Relaxed surfaces of Mg10Bi2Te7 (Imm2)

Miller indices refer to the conventional cell with roughly a = 13.8 Å, b = 13.8 Å, c = 6.5 Å. A slab's termination, or an adsorbate's site, needn't be the most stable one. Unless it was free, the lattice is the bulk crystal's, which may come from another functional.

A (100) slab (4 Bi, 20 Mg and 14 Te atoms), relaxed in r2SCAN+rVV10:
38
Lattice="6.5541 0 0 0 13.7847 0 0 0 26.2014" pbc="T T F"
Bi 4.795 0 7.078
Te 5.038 4.695 7.171
Te 5.038 9.089 7.171
Mg 3.61 2.473 7.715
Mg 3.61 11.312 7.715
Mg 3.638 6.892 7.927
Mg 6.399 0 9.459
Mg 3.297 0 9.569
Mg 6.407 4.629 9.571
Mg 6.407 9.156 9.571
Te 1.575 2.335 9.697
Te 1.537 6.892 9.696
Te 1.575 11.449 9.697
Bi 4.886 0 11.91
Te 4.816 4.606 11.878
Te 4.816 9.179 11.878
Mg 3.198 6.892 11.982
Mg 3.228 2.306 12.094
Mg 3.228 11.479 12.094
Mg 6.505 4.587 14.108
Mg 6.505 9.198 14.108
Mg 6.475 0 14.219
Te 1.539 2.287 14.324
Bi 1.609 6.892 14.292
Te 1.539 11.498 14.324
Te 4.814 0 16.505
Te 4.852 4.557 16.505
Te 4.852 9.228 16.505
Mg 3.13 2.264 16.631
Mg 0.02 6.892 16.632
Mg 3.13 11.521 16.631
Mg 3.122 6.892 16.742
Mg 0.361 0 18.274
Mg 0.333 4.42 18.486
Mg 0.333 9.365 18.486
Te 1.761 2.197 19.031
Te 1.761 11.588 19.031
Bi 1.518 6.892 19.123

A (130) slab (6 Bi, 30 Mg and 21 Te atoms), relaxed in r2SCAN+rVV10 with the first 32 atoms held:
57
Lattice="6.5541 0 0 3.277 21.8648 0 0 0 29.7079" pbc="T T F"
Mg 3.239 20.406 11.531
Mg 3.239 5.85 11.591
Mg 3.4 13.128 11.561
Mg 6.532 13.128 11.561
Te 1.62 3.69 12.283
Bi 4.923 10.891 12.304
Te 8.174 18.262 12.268
Mg 3.293 1.555 12.951
Mg 6.567 8.711 13.028
Mg 3.293 16.152 13.01
Te 4.901 6.564 13.741
Te 4.96 21.135 13.726
Te 8.237 13.857 13.757
Mg 6.567 4.417 14.454
Mg 3.293 11.573 14.531
Mg 6.57 18.841 14.472
Bi 4.923 2.237 15.178
Te 1.62 9.438 15.199
Te 4.897 16.731 15.214
Mg 3.4 0 15.921
Mg 6.532 0 15.921
Mg 3.239 7.278 15.892
Mg 6.516 14.586 15.951
Te 1.62 5.134 16.629
Te 4.897 12.427 16.644
Bi 8.2 19.628 16.665
Mg 6.57 10.292 17.312
Mg 3.293 3.023 17.371
Mg 3.29 17.448 17.389
Te 1.683 0.729 18.117
Te 4.96 8.007 18.086
Te 8.178 15.301 18.102
Te 7.973 16.823 7.814
Mg 2.677 14.702 8.873
Te 8.164 12.25 9.457
Mg 3.298 17.732 9.536
Te 4.925 19.851 9.45
Mg 6.527 17.71 10.019
Mg 2.869 10.006 10.638
Te 1.448 7.722 10.689
Bi 4.856 15.389 10.659
Te 4.858 0.648 10.835
Mg 6.438 1.583 12.762
Mg 6.118 20.087 18.532
Mg 6.7 5.759 19.019
Mg 3.255 13.118 18.952
Te 5.008 3.591 19.386
Mg 3.42 5.769 19.443
Bi 8.107 10.975 19.539
Te 4.611 18.219 19.7
Mg 6.051 15.898 19.769
Mg 3.177 8.825 20.569
Mg 6.657 8.7 20.736
Te 4.59 14.13 21.147
Mg 5.978 11.802 21.224
Bi 1.615 6.431 21.391
Te 4.884 9.684 22.526
